Relaxed structures from a DFT study of these cases:
- HfCl4 adsorbed on a full inhibitor layer of benzotriazole (bound by benzotriazole → C6H4N3* + ½ H2; 4.7 per nm²) on bare Cu(111)
- the reaction HfCl4 → HfCl3* + Cl* at a full inhibitor layer of benzotriazole (bound by benzotriazole → C6H4N3* + ½ H2; 4.7 per nm²) on bare Cu(111)
- HfCl4 adsorbed on a full inhibitor layer of benzotriazole (bound by benzotriazole → C6H4N3* + ½ H2; 4.7 per nm²), less one molecule per cell, on bare Cu(111)
- the reaction HfCl4 → HfCl3* + Cl* at a full inhibitor layer of benzotriazole (bound by benzotriazole → C6H4N3* + ½ H2; 4.7 per nm²), less one molecule per cell, on bare Cu(111)

They can include metastable forms and reference structures, such as a clean host or a free molecule. Learned potentials proposed many of the starting structures, and made any amorphous part.

A slab (C42Cl4Cu108H28HfN21), relaxed in r2SCAN+rVV10 with the first 54 atoms held:
204
Lattice="13.0813 0 0 -6.5407 11.3288 0 0 0 30" pbc="T T F"
Cu 2.907 0 6
Cu 7.267 0 6
Cu 11.628 0 6
Cu 0.727 1.259 6
Cu 5.087 1.259 6
Cu 9.448 1.259 6
Cu -1.454 2.518 6
Cu 2.907 2.518 6
Cu 7.267 2.518 6
Cu 0.727 3.776 6
Cu 5.087 3.776 6
Cu 9.448 3.776 6
Cu -1.454 5.035 6
Cu 2.907 5.035 6
Cu 7.267 5.035 6
Cu -3.634 6.294 6
Cu 0.727 6.294 6
Cu 5.087 6.294 6
Cu -1.454 7.553 6
Cu 2.907 7.553 6
Cu 7.267 7.553 6
Cu -3.634 8.811 6
Cu 0.727 8.811 6
Cu 5.087 8.811 6
Cu -5.814 10.07 6
Cu -1.453 10.07 6
Cu 2.907 10.07 6
Cu 1.454 0 8.056
Cu 5.814 0 8.056
Cu 10.174 0 8.056
Cu -0.727 1.259 8.056
Cu 3.634 1.259 8.056
Cu 7.994 1.259 8.056
Cu 1.454 2.518 8.056
Cu 5.814 2.518 8.056
Cu 10.174 2.518 8.056
Cu -0.727 3.776 8.056
Cu 3.634 3.776 8.056
Cu 7.994 3.776 8.056
Cu -2.907 5.035 8.056
Cu 1.454 5.035 8.056
Cu 5.814 5.035 8.056
Cu -0.727 6.294 8.056
Cu 3.634 6.294 8.056
Cu 7.994 6.294 8.056
Cu -2.907 7.553 8.056
Cu 1.454 7.553 8.056
Cu 5.814 7.553 8.056
Cu -5.087 8.811 8.056
Cu -0.727 8.811 8.056
Cu 3.634 8.811 8.056
Cu -2.907 10.07 8.056
Cu 1.454 10.07 8.056
Cu 5.814 10.07 8.056
Cu 4.335 0.004 10.142
Cu 6.522 1.223 10.11
Cu 10.918 1.245 10.112
Cu 2.173 1.262 10.105
Cu -0.012 2.484 10.119
Cu 4.366 2.501 10.136
Cu 8.709 2.512 10.083
Cu 2.172 3.77 10.071
Cu 6.532 3.765 10.064
Cu 4.362 5.009 10.093
Cu 8.733 5.021 10.096
Cu -2.2 6.259 10.088
Cu 2.151 6.296 10.105
Cu 6.546 6.307 10.103
Cu 0.002 7.525 10.11
Cu 4.324 7.539 10.078
Cu -2.207 8.792 10.082
Cu 2.166 8.794 10.148
Cu 6.54 8.776 10.091
Cu -4.357 10.059 10.105
Cu 0.005 10.05 10.091
Cu 4.329 10.066 10.122
Cu 2.174 11.303 10.071
Cu 6.531 11.307 10.099
Cu 10.908 3.743 10.172
Cu -0.034 5.036 10.151
Cu 8.712 7.538 10.164
Cu 9.45 1.253 12.036
Cu 7.301 0.028 12.128
Cu 0.71 1.18 12.139
Cu 7.235 2.507 12.074
Cu 2.926 2.631 12.108
Cu 9.351 3.674 12.14
Cu 0.715 3.759 12.079
Cu 2.924 5.055 12.061
Cu 7.266 5.052 12.054
Cu 5.092 6.296 12.08
Cu -1.479 7.526 12.054
Cu 0.628 8.699 12.141
Cu 5.079 8.774 12.081
Cu -1.46 10.038 12.072
Cu 7.239 9.997 12.062
Cu 5.079 1.141 12.212
Cu -1.423 2.53 12.248
Cu 5.116 3.856 12.153
Cu 0.693 6.203 12.24
Cu -3.624 6.293 12.161
Cu 2.973 7.564 12.174
Cu -3.571 8.838 12.18
Cu 2.88 10.076 12.2
Cu 5.059 11.213 12.159
Cu -3.676 11.32 12.186
Cu -1.478 5.052 12.254
Cu 7.209 7.503 12.29
N 1.542 10.545 13.842
N 1.956 0.898 13.863
N 2.427 2.183 13.927
N 5.609 3.168 13.905
N -2.682 5.357 13.946
N 11.687 0.432 14.012
N 5.469 1.818 14.032
N 9.527 4.295 13.964
N 2.603 7.052 14.018
N -4.101 8.649 14.033
N 0.791 9.398 13.96
N 11.92 1.774 14.073
N 1.459 6.322 14.073
N 7.819 7.947 14.133
H 6.016 5.813 14.947
N 1.732 0.38 15.049
H 9.269 1.587 14.97
C 5.853 3.647 15.146
N 9.068 4.016 15.141
H -1.964 10.231 15.127
C 1.684 11.018 15.116
C 2.511 2.488 15.236
H 4.751 8.543 15.235
N 0.471 9.12 15.179
N 5.13 11.177 15.174
N 5.611 1.407 15.261
H 3.231 4.528 15.35
C -2.583 5.756 15.252
N 1.064 6.079 15.292
C 2.951 7.313 15.3
H -1.129 7.376 15.329
C -3.759 9.009 15.288
C -1.002 2.057 15.391
N 7.401 7.832 15.364
H -0.46 4.165 15.545
C 8.817 0.843 15.616
C 6.02 4.953 15.609
C 4.006 8.05 15.847
C -2.701 9.778 15.78
C 2.089 1.335 15.942
C 2.916 3.651 15.897
C -1.789 6.717 15.877
C 5.855 2.528 16.004
C 9.652 4.905 15.995
C 1.021 10.101 15.955
C 11.899 0.835 16.082
C -0.692 3.243 16.065
C 1.965 6.696 16.105
C -4.762 8.482 16.132
C 8.769 1.018 16.982
C 6.201 5.1 16.963
C -2.665 9.97 17.14
C 4.036 8.139 17.222
C 2.11 1.308 17.343
C 2.925 3.606 17.271
C -1.861 6.772 17.253
C 0.992 10.278 17.34
H 9.213 1.908 17.411
C 6.05 2.695 17.378
C -0.653 3.171 17.44
C 9.564 4.995 17.388
H 6.342 6.096 17.365
C 11.934 0.784 17.479
C 2.014 6.8 17.5
C -4.707 8.683 17.516
H -1.875 10.582 17.559
H 4.834 8.705 17.69
C 8.158 0.075 17.835
C 6.221 3.986 17.833
H 3.252 4.477 17.825
H -1.253 7.502 17.774
H 1.787 0.43 17.881
H 8.911 4.336 17.945
H 6.058 1.837 18.039
C 2.541 2.446 17.982
H -0.413 4.065 18.002
C -2.715 5.933 17.999
C 3.058 7.524 18.037
C -3.646 9.419 17.999
H 0.505 9.556 17.984
H 5.223 11.181 18.004
C -0.903 1.968 18.14
H 1.259 6.33 18.118
H 7.619 8.268 18.172
H 8.17 0.254 18.904
H 6.38 4.169 18.889
H 2.566 2.47 19.066
H -2.737 6.034 19.078
H 3.131 7.637 19.113
H -3.564 9.597 19.065
H -0.865 1.978 19.224
Cl 4.884 0.286 20.321
Cl 7.813 2.585 20.881
Cl 4.286 3.935 21.109
Hf 5.642 2.114 21.493
Cl 5.591 1.622 23.739

A slab (C42Cl4Cu108H28HfN21), relaxed in r2SCAN+rVV10 with the first 54 atoms held:
204
Lattice="13.0813 0 0 -6.5407 11.3288 0 0 0 30" pbc="T T F"
Cu 2.907 0 6
Cu 7.267 0 6
Cu 11.628 0 6
Cu 0.727 1.259 6
Cu 5.087 1.259 6
Cu 9.448 1.259 6
Cu -1.454 2.518 6
Cu 2.907 2.518 6
Cu 7.267 2.518 6
Cu 0.727 3.776 6
Cu 5.087 3.776 6
Cu 9.448 3.776 6
Cu -1.454 5.035 6
Cu 2.907 5.035 6
Cu 7.267 5.035 6
Cu -3.634 6.294 6
Cu 0.727 6.294 6
Cu 5.087 6.294 6
Cu -1.454 7.553 6
Cu 2.907 7.553 6
Cu 7.267 7.553 6
Cu -3.634 8.811 6
Cu 0.727 8.811 6
Cu 5.087 8.811 6
Cu -5.814 10.07 6
Cu -1.453 10.07 6
Cu 2.907 10.07 6
Cu 1.454 0 8.056
Cu 5.814 0 8.056
Cu 10.174 0 8.056
Cu -0.727 1.259 8.056
Cu 3.634 1.259 8.056
Cu 7.994 1.259 8.056
Cu 1.454 2.518 8.056
Cu 5.814 2.518 8.056
Cu 10.174 2.518 8.056
Cu -0.727 3.776 8.056
Cu 3.634 3.776 8.056
Cu 7.994 3.776 8.056
Cu -2.907 5.035 8.056
Cu 1.454 5.035 8.056
Cu 5.814 5.035 8.056
Cu -0.727 6.294 8.056
Cu 3.634 6.294 8.056
Cu 7.994 6.294 8.056
Cu -2.907 7.553 8.056
Cu 1.454 7.553 8.056
Cu 5.814 7.553 8.056
Cu -5.087 8.811 8.056
Cu -0.727 8.811 8.056
Cu 3.634 8.811 8.056
Cu -2.907 10.07 8.056
Cu 1.454 10.07 8.056
Cu 5.814 10.07 8.056
Cu 4.336 0.005 10.136
Cu 6.525 1.227 10.107
Cu 10.92 1.247 10.11
Cu 2.175 1.263 10.101
Cu -0.011 2.486 10.118
Cu 4.369 2.506 10.134
Cu 8.708 2.514 10.083
Cu 2.173 3.773 10.068
Cu 6.532 3.765 10.067
Cu -0.033 5.036 10.146
Cu 4.365 5.007 10.099
Cu 8.732 5.023 10.092
Cu -2.198 6.26 10.086
Cu 2.154 6.297 10.103
Cu 6.546 6.307 10.1
Cu 0.003 7.526 10.107
Cu 4.326 7.539 10.077
Cu -2.207 8.793 10.081
Cu 2.168 8.795 10.147
Cu 6.541 8.778 10.088
Cu -4.356 10.059 10.103
Cu 0.006 10.052 10.088
Cu 4.33 10.068 10.12
Cu 2.175 11.305 10.068
Cu 6.532 11.308 10.096
Cu 10.909 3.745 10.17
Cu 8.714 7.541 10.159
Cu 9.453 1.258 12.033
Cu 7.299 0.031 12.117
Cu 0.711 1.186 12.129
Cu 7.239 2.513 12.082
Cu 2.932 2.633 12.099
Cu 9.358 3.682 12.133
Cu 0.718 3.761 12.075
Cu 2.928 5.056 12.063
Cu 7.268 5.054 12.053
Cu 5.092 6.296 12.08
Cu -1.477 7.53 12.051
Cu 0.631 8.703 12.138
Cu 5.078 8.778 12.076
Cu -1.46 10.042 12.068
Cu 7.241 9.999 12.059
Cu 5.077 1.15 12.193
Cu 5.125 3.857 12.179
Cu 0.695 6.207 12.226
Cu -3.623 6.298 12.152
Cu 2.974 7.566 12.176
Cu -3.571 8.838 12.183
Cu 2.881 10.08 12.197
Cu 5.062 11.219 12.154
Cu -3.675 11.318 12.18
Cu -1.422 2.534 12.251
Cu -1.474 5.056 12.251
Cu 7.207 7.503 12.272
N 1.543 10.552 13.828
N 1.968 0.887 13.857
N 2.429 2.178 13.909
N 5.632 3.145 13.935
N -2.674 5.368 13.948
N 11.693 0.433 14.008
N 5.452 1.794 14.018
N 9.528 4.312 13.951
N 2.594 7.049 14.019
N -4.118 8.636 14.03
N 0.785 9.408 13.956
N 11.912 1.778 14.081
N 1.44 6.331 14.062
N 7.805 7.927 14.116
H 9.261 1.608 14.928
N 1.727 0.386 15.047
N 9.039 4.04 15.117
H 6.071 5.746 15.098
C 1.676 11.042 15.096
N 5.526 1.344 15.236
C 2.487 2.503 15.214
C 5.832 3.579 15.203
N 0.456 9.149 15.177
H -2.003 10.226 15.152
N 5.128 11.168 15.164
H 3.2 4.546 15.301
C -2.601 5.771 15.255
N 1.023 6.101 15.275
C 2.922 7.317 15.305
N 7.369 7.811 15.341
H 4.741 8.518 15.262
C -3.798 9.001 15.289
C -1.031 2.051 15.404
H -1.145 7.389 15.365
C 8.803 0.875 15.581
H -0.523 4.164 15.586
C 6.013 4.862 15.723
C -2.75 9.774 15.793
C 2.061 1.358 15.931
C 2.872 3.68 15.86
C -1.818 6.729 15.898
C 3.976 8.044 15.865
C 1.003 10.139 15.943
C 5.761 2.434 16.025
C 9.611 4.927 15.981
C 11.878 0.819 16.083
C -0.75 3.234 16.094
C 1.915 6.717 16.098
C -4.812 8.473 16.12
C 8.743 1.072 16.944
C 6.128 4.954 17.092
C 2.843 3.663 17.234
C 3.979 8.148 17.239
C -2.737 9.973 17.153
C 2.047 1.357 17.331
C -1.921 6.784 17.273
C 0.964 10.337 17.325
H 9.184 1.969 17.362
C 5.88 2.546 17.413
C 9.49 5.018 17.37
C 11.894 0.756 17.479
C -0.736 3.15 17.47
H 6.272 5.932 17.538
C 1.934 6.84 17.491
C -4.78 8.68 17.503
H -1.952 10.585 17.583
H 4.775 8.708 17.718
C 8.126 0.143 17.806
H 3.148 4.546 17.78
H -1.324 7.512 17.808
H 1.714 0.488 17.88
C 6.065 3.813 17.925
H 8.815 4.368 17.911
H 5.812 1.673 18.048
C 2.441 2.517 17.954
H -0.521 4.043 18.044
C -2.797 5.951 17.999
C 2.976 7.559 18.041
C -3.729 9.424 17.998
H 0.471 9.625 17.976
H 5.191 11.145 17.993
H 1.16 6.387 18.099
H 7.538 8.265 18.15
C -0.973 1.937 18.155
H 8.123 0.343 18.872
H 2.409 2.58 19.036
H 6.151 3.946 18.998
H -2.843 6.055 19.078
H 3.026 7.688 19.116
H -3.662 9.604 19.065
H -0.952 1.938 19.239
Cl -1.198 11.118 20.341
Cl 1.663 0.435 20.968
Cl 4.184 3.249 21.338
Hf 3.815 0.989 21.577
Cl 4.097 0.441 23.792

A slab (C42Cu108H28N21), relaxed in r2SCAN+rVV10 with the first 54 atoms held:
199
Lattice="13.0813 0 0 -6.5407 11.3288 0 0 0 27.5" pbc="T T F"
Cu 2.907 0 6
Cu 7.267 0 6
Cu 11.628 0 6
Cu 0.727 1.259 6
Cu 5.087 1.259 6
Cu 9.448 1.259 6
Cu -1.454 2.518 6
Cu 2.907 2.518 6
Cu 7.267 2.518 6
Cu 0.727 3.776 6
Cu 5.087 3.776 6
Cu 9.448 3.776 6
Cu -1.454 5.035 6
Cu 2.907 5.035 6
Cu 7.267 5.035 6
Cu -3.634 6.294 6
Cu 0.727 6.294 6
Cu 5.087 6.294 6
Cu -1.454 7.553 6
Cu 2.907 7.553 6
Cu 7.267 7.553 6
Cu -3.634 8.811 6
Cu 0.727 8.811 6
Cu 5.087 8.811 6
Cu -5.814 10.07 6
Cu -1.453 10.07 6
Cu 2.907 10.07 6
Cu 1.454 0 8.055
Cu 5.814 0 8.055
Cu 10.174 0 8.055
Cu -0.727 1.259 8.055
Cu 3.634 1.259 8.055
Cu 7.994 1.259 8.055
Cu 1.454 2.518 8.055
Cu 5.814 2.518 8.055
Cu 10.174 2.518 8.055
Cu -0.727 3.776 8.055
Cu 3.634 3.776 8.055
Cu 7.994 3.776 8.055
Cu -2.907 5.035 8.055
Cu 1.454 5.035 8.055
Cu 5.814 5.035 8.055
Cu -0.727 6.294 8.055
Cu 3.634 6.294 8.055
Cu 7.994 6.294 8.055
Cu -2.907 7.553 8.055
Cu 1.454 7.553 8.055
Cu 5.814 7.553 8.055
Cu -5.087 8.811 8.055
Cu -0.727 8.811 8.055
Cu 3.634 8.811 8.055
Cu -2.907 10.07 8.055
Cu 1.454 10.07 8.055
Cu 5.814 10.07 8.055
Cu 4.335 0.004 10.14
Cu 6.522 1.225 10.108
Cu 10.919 1.245 10.113
Cu 2.175 1.262 10.104
Cu -0.012 2.485 10.119
Cu 4.368 2.504 10.139
Cu 8.709 2.512 10.083
Cu 2.173 3.771 10.07
Cu 6.531 3.765 10.069
Cu -0.034 5.037 10.149
Cu 4.365 5.007 10.1
Cu 8.732 5.021 10.095
Cu -2.2 6.259 10.088
Cu 2.152 6.296 10.106
Cu 6.546 6.307 10.104
Cu 0.001 7.525 10.111
Cu 4.324 7.538 10.079
Cu -2.209 8.792 10.084
Cu 2.164 8.794 10.149
Cu 6.539 8.775 10.092
Cu -4.357 10.059 10.107
Cu 0.003 10.05 10.091
Cu 4.329 10.066 10.123
Cu 2.175 11.303 10.069
Cu 6.53 11.307 10.098
Cu 10.908 3.744 10.171
Cu 8.712 7.54 10.164
Cu 9.451 1.255 12.034
Cu 7.298 0.029 12.119
Cu 0.71 1.18 12.132
Cu 7.237 2.509 12.076
Cu 2.927 2.632 12.104
Cu 9.353 3.676 12.137
Cu 0.716 3.76 12.078
Cu 2.926 5.055 12.063
Cu 7.267 5.052 12.057
Cu 5.093 6.295 12.085
Cu -1.48 7.528 12.054
Cu 0.626 8.701 12.143
Cu 5.078 8.774 12.082
Cu -1.463 10.039 12.072
Cu 7.238 9.997 12.063
Cu 5.078 1.146 12.202
Cu -1.422 2.53 12.248
Cu 5.122 3.856 12.18
Cu 0.693 6.205 12.236
Cu -3.624 6.294 12.156
Cu 2.973 7.563 12.175
Cu -3.574 8.837 12.191
Cu 2.879 10.077 12.198
Cu 5.06 11.213 12.161
Cu -3.676 11.319 12.188
Cu -1.476 5.052 12.251
Cu 7.209 7.502 12.286
N 1.534 10.555 13.831
N 1.954 0.895 13.862
N 2.417 2.183 13.915
N 5.619 3.15 13.939
N -2.679 5.365 13.944
N 11.684 0.435 14.015
N 5.448 1.8 14.027
N 9.525 4.308 13.958
N 2.595 7.056 14.02
N -4.112 8.643 14.045
N 0.784 9.408 13.963
N 11.911 1.778 14.076
N 1.444 6.337 14.073
N 7.813 7.93 14.133
H 9.251 1.615 14.921
N 1.718 0.391 15.052
N 9.044 4.042 15.13
H 6.055 5.756 15.085
C 1.674 11.046 15.098
N 5.536 1.353 15.248
C 2.482 2.506 15.221
C 5.828 3.59 15.203
C -2.598 5.775 15.248
H 4.749 8.534 15.238
N 0.465 9.146 15.187
H -1.997 10.236 15.168
N 5.119 11.181 15.177
H 3.196 4.549 15.312
N 1.039 6.106 15.29
C 2.936 7.325 15.302
H -1.139 7.391 15.336
C -3.791 9.009 15.304
C -1.027 2.063 15.396
N 7.379 7.815 15.358
C 8.801 0.882 15.579
H -0.5 4.174 15.553
C 6.009 4.876 15.716
C 3.994 8.056 15.849
C -2.743 9.784 15.809
C 2.059 1.36 15.936
C 2.874 3.68 15.87
C -1.808 6.736 15.879
C 1.014 10.138 15.949
C 5.773 2.448 16.03
C 9.621 4.935 15.985
C 11.874 0.84 16.086
C -0.734 3.251 16.072
C 1.939 6.723 16.105
C -4.801 8.478 16.136
C 8.75 1.079 16.941
C 6.139 4.976 17.082
C 2.866 3.654 17.243
C 4.013 8.161 17.223
C -2.731 9.984 17.169
C 2.065 1.352 17.338
C -1.899 6.799 17.253
C 0.986 10.337 17.332
H 9.188 1.979 17.355
C 5.905 2.568 17.417
C -0.712 3.182 17.448
C 9.51 5.037 17.374
C 11.896 0.792 17.484
H 6.284 5.957 17.52
C 1.975 6.845 17.498
C -4.771 8.688 17.519
H -1.949 10.6 17.599
H 4.812 8.724 17.692
C 8.145 0.145 17.809
H 3.182 4.533 17.787
H -1.295 7.529 17.778
H 1.742 0.478 17.884
C 6.089 3.838 17.921
H 8.838 4.391 17.924
C 2.481 2.501 17.966
H -0.485 4.079 18.011
C -2.771 5.972 17.992
C 3.021 7.566 18.036
C -3.724 9.436 18.015
H 0.502 9.622 17.986
H 5.188 11.188 18.008
H 5.844 1.699 18.057
C -0.958 1.978 18.146
H 1.21 6.388 18.115
H 7.546 8.272 18.165
H 8.152 0.345 18.874
H 2.5 2.539 19.05
H 6.184 3.976 18.993
H -2.81 6.083 19.07
H 3.084 7.692 19.111
H -3.661 9.623 19.081
H -0.932 1.99 19.23

A slab (C42Cl4Cu108H28HfN21), relaxed in r2SCAN+rVV10 with the first 54 atoms held:
204
Lattice="13.0813 0 0 -6.5407 11.3288 0 0 0 30" pbc="T T F"
Cu 2.907 0 6
Cu 7.267 0 6
Cu 11.628 0 6
Cu 0.727 1.259 6
Cu 5.087 1.259 6
Cu 9.448 1.259 6
Cu -1.454 2.518 6
Cu 2.907 2.518 6
Cu 7.267 2.518 6
Cu 0.727 3.776 6
Cu 5.087 3.776 6
Cu 9.448 3.776 6
Cu -1.454 5.035 6
Cu 2.907 5.035 6
Cu 7.267 5.035 6
Cu -3.634 6.294 6
Cu 0.727 6.294 6
Cu 5.087 6.294 6
Cu -1.454 7.553 6
Cu 2.907 7.553 6
Cu 7.267 7.553 6
Cu -3.634 8.811 6
Cu 0.727 8.811 6
Cu 5.087 8.811 6
Cu -5.814 10.07 6
Cu -1.453 10.07 6
Cu 2.907 10.07 6
Cu 1.454 0 8.056
Cu 5.814 0 8.056
Cu 10.174 0 8.056
Cu -0.727 1.259 8.056
Cu 3.634 1.259 8.056
Cu 7.994 1.259 8.056
Cu 1.454 2.518 8.056
Cu 5.814 2.518 8.056
Cu 10.174 2.518 8.056
Cu -0.727 3.776 8.056
Cu 3.634 3.776 8.056
Cu 7.994 3.776 8.056
Cu -2.907 5.035 8.056
Cu 1.454 5.035 8.056
Cu 5.814 5.035 8.056
Cu -0.727 6.294 8.056
Cu 3.634 6.294 8.056
Cu 7.994 6.294 8.056
Cu -2.907 7.553 8.056
Cu 1.454 7.553 8.056
Cu 5.814 7.553 8.056
Cu -5.087 8.811 8.056
Cu -0.727 8.811 8.056
Cu 3.634 8.811 8.056
Cu -2.907 10.07 8.056
Cu 1.454 10.07 8.056
Cu 5.814 10.07 8.056
Cu 4.341 0.008 10.117
Cu 2.174 1.258 10.091
Cu 6.537 1.263 10.149
Cu 10.915 1.254 10.125
Cu -0.023 2.487 10.121
Cu 4.345 2.495 10.123
Cu 8.688 2.516 10.141
Cu 2.177 3.759 10.076
Cu 6.553 3.751 10.13
Cu -0.012 5.041 10.132
Cu 4.361 5.018 10.059
Cu 8.736 5.009 10.114
Cu -2.193 6.259 10.072
Cu 2.163 6.289 10.112
Cu 6.542 6.283 10.123
Cu 0.003 7.527 10.105
Cu 4.338 7.522 10.079
Cu -2.214 8.793 10.088
Cu 2.159 8.805 10.118
Cu 6.543 8.775 10.075
Cu -4.354 10.049 10.099
Cu -0.001 10.071 10.085
Cu 4.327 10.069 10.11
Cu 2.172 11.321 10.067
Cu 6.525 11.306 10.077
Cu 10.918 3.736 10.167
Cu 8.71 7.53 10.163
Cu -1.488 7.543 12.046
Cu 7.23 10.011 12.038
Cu 7.297 0.04 12.109
Cu 0.708 1.19 12.088
Cu 9.465 1.255 12.054
Cu 5.128 3.747 12.07
Cu 0.71 3.756 12.075
Cu 2.884 5.024 12.053
Cu 7.298 5.051 12.124
Cu -3.608 6.279 12.14
Cu 5.087 6.278 12.106
Cu 2.959 7.606 12.114
Cu 0.602 8.729 12.112
Cu 5.079 8.775 12.057
Cu -1.491 10.051 12.058
Cu -3.67 11.294 12.146
Cu 5.07 1.201 12.172
Cu 2.89 2.572 12.156
Cu 9.437 3.684 12.16
Cu -1.408 5.072 12.169
Cu 7.208 7.546 12.247
Cu -3.616 8.796 12.223
Cu 2.887 10.097 12.164
Cu 5.073 11.223 12.15
Cu -1.4 2.493 12.346
Cu 0.719 6.236 12.254
Cu 7.288 2.544 12.397
N 1.993 0.725 13.804
N 1.576 10.534 13.803
Cl 4.269 4.781 13.914
N -2.424 5.349 13.916
N 0.804 9.411 13.936
N 11.791 0.308 14.032
N 2.281 2.05 13.981
N 9.961 4.176 13.973
N 2.582 7.242 13.982
N 5.497 1.437 14.054
N 1.458 6.498 14.106
N -4.185 8.709 14.121
N 11.975 1.632 14.248
N 7.675 8.268 14.321
N 6.525 2.261 14.372
Cl 7.268 5.382 14.642
H -1.711 9.843 14.834
N 1.706 0.1 14.919
H 9.439 1.504 14.9
H 4.812 8.731 15.049
N 4.801 1.021 15.073
N 5.201 10.919 15.12
C 1.805 10.973 15.074
N 9.664 3.813 15.174
C -2.277 5.746 15.217
C 3.045 7.445 15.22
H -0.986 7.49 15.227
N 0.552 9.113 15.169
C 2.172 2.264 15.312
N 1.162 6.22 15.347
C -3.636 9.023 15.319
C 9.008 0.759 15.555
C 12.048 1.762 15.602
N 7.381 8.247 15.639
C -2.411 9.596 15.617
C 6.456 2.388 15.736
H 2.48 4.363 15.657
C 4.184 8.114 15.691
C -1.555 6.778 15.804
C 1.848 1.018 15.899
C 1.17 10.058 15.933
H -0.602 3.842 16.037
C 10.136 4.788 16.002
C 11.883 0.466 16.147
C 2.29 3.406 16.101
C 2.114 6.833 16.1
C 5.372 1.594 16.164
Hf 6.109 6.503 16.332
C -4.596 8.733 16.301
C -0.841 2.865 16.435
H 8.063 3.648 16.406
C 7.213 3.07 16.7
C 9.035 0.911 16.921
C -2.15 9.834 16.943
Cl 4.625 4.94 17.144
C 4.296 8.215 17.088
C -1.547 6.82 17.182
H -1.207 10.277 17.225
C 1.716 0.882 17.284
H 9.531 1.777 17.334
C 1.233 10.206 17.323
C 10.092 4.882 17.395
C 11.809 0.265 17.53
C 5.027 1.474 17.518
C 2.153 3.255 17.459
C 2.237 6.978 17.483
H 5.119 8.797 17.497
C -4.33 9.002 17.645
H -0.973 7.597 17.671
H -5.079 11.262 17.721
H 4.172 0.889 17.812
C -0.932 2.649 17.793
C 1.906 11.309 17.797
C -3.094 9.539 17.939
C 1.893 2.006 18.049
C 6.884 2.925 18.027
H 9.564 4.152 17.993
C -2.276 5.911 17.969
C 3.335 7.673 17.962
H 0.768 9.487 17.986
H 5.084 10.618 17.953
H 2.248 4.123 18.099
H 1.498 6.553 18.151
C 11.912 1.373 18.338
C 5.797 2.138 18.442
Cl 7.237 6.442 18.368
H -5.06 8.836 18.421
H -0.787 3.487 18.464
H 7.47 3.45 18.773
H 8.511 0.154 18.865
H -2.267 6.02 19.048
H 3.477 7.788 19.029
H -2.855 9.771 18.972
H 1.792 1.942 19.127
H 11.844 1.263 19.414
H 5.554 2.07 19.496
